Relaxed surfaces of BeCaGe (P4/nmm)

Miller indices refer to the conventional cell with roughly a = 4.0 Å, c = 7.0 Å. A slab's termination, or an adsorbate's site, needn't be the most stable one. Unless it was free, the lattice is the bulk crystal's, which may come from another functional.

A (001) slab (4 Be, 4 Ca and 4 Ge atoms), relaxed in r2SCAN:
12
Lattice="4.0695 0 0 0 4.0695 0 0 0 26.0484" pbc="T T F"
Ca 3.052 3.052 7.543
Ge 1.017 1.017 8.314
Be 3.052 1.017 9.66
Be 1.017 3.052 9.66
Ge 3.052 3.052 10.996
Ca 1.017 1.017 11.793
Ca 3.052 3.052 14.255
Ge 1.017 1.017 15.053
Be 3.052 1.017 16.388
Be 1.017 3.052 16.388
Ge 3.052 3.052 17.734
Ca 1.017 1.017 18.505

A (203) slab (14 Be, 14 Ca and 14 Ge atoms), relaxed in r2SCAN:
42
Lattice="4.0695 0 0 0 18.1965 0 0 0 25.7265" pbc="T T F"
Ca 3.052 18.162 7.527
Be 3.052 15.059 7.776
Be 1.017 13.898 8.063
Ge 1.017 16.211 8.134
Ge 3.052 12.838 8.261
Ca 3.052 7.214 8.933
Ca 1.017 10.999 9.133
Be 3.052 4.177 9.305
Ge 3.052 1.972 9.734
Ge 1.017 5.31 9.74
Be 1.017 2.99 10.437
Ca 1.017 0.02 10.642
Ca 3.052 14.987 10.561
Be 3.052 12.168 10.789
Ge 3.052 9.798 11.11
Ge 1.017 13.078 11.725
Ca 1.017 7.755 11.96
Be 3.052 1.554 12.149
Ca 3.052 4.539 12.059
Be 1.017 10.744 12.148
Ge 3.052 17.401 12.728
Ge 1.017 2.61 12.999
Be 1.017 0.261 13.578
Be 3.052 9.267 13.579
Ca 1.017 15.472 13.668
Ca 3.052 12.256 13.767
Ge 3.052 6.933 14.002
Ge 1.017 10.213 14.616
Be 1.017 7.843 14.937
Ca 3.052 1.794 15.085
Ca 1.017 5.023 15.166
Be 3.052 17.021 15.289
Ge 3.052 14.701 15.986
Ge 1.017 18.038 15.992
Be 1.017 15.834 16.422
Ca 3.052 9.012 16.594
Ca 1.017 12.796 16.793
Ge 1.017 7.173 17.465
Ge 3.052 3.799 17.593
Be 3.052 6.113 17.664
Be 1.017 4.952 17.951
Ca 1.017 1.849 18.2

A (103) slab (12 Be, 12 Ca and 12 Ge atoms), relaxed in r2SCAN:
36
Lattice="4.0695 0 0 0 13.9487 0 0 0 26.2341" pbc="T T F"
Ge 3.052 13.791 7.581
Ca 1.017 11.708 7.788
Be 3.052 2.026 7.93
Ca 3.052 5.02 8.401
Be 1.017 0.564 8.647
Ge 1.017 2.984 8.751
Ge 3.052 10.334 9.557
Ca 1.017 8.22 9.743
Be 3.052 12.741 9.72
Ca 3.052 1.568 10.625
Be 1.017 11.019 10.688
Ge 1.017 13.408 10.906
Ge 3.052 6.751 11.427
Ca 1.017 4.588 11.616
Be 3.052 9.155 11.682
Be 1.017 7.434 12.623
Ca 3.052 12.004 12.562
Ge 1.017 9.823 12.841
Ge 3.052 3.229 13.393
Be 3.052 5.618 13.611
Ca 1.017 1.048 13.672
Be 1.017 3.897 14.552
Ca 3.052 8.464 14.618
Ge 1.017 6.302 14.807
Ge 3.052 13.593 15.328
Be 3.052 2.033 15.546
Ca 1.017 11.484 15.609
Be 1.017 0.311 16.514
Ca 3.052 4.832 16.491
Ge 1.017 2.719 16.677
Ge 3.052 10.068 17.483
Be 3.052 12.488 17.587
Ca 1.017 8.033 17.833
Be 1.017 11.026 18.304
Ca 3.052 1.344 18.446
Ge 1.017 13.21 18.653
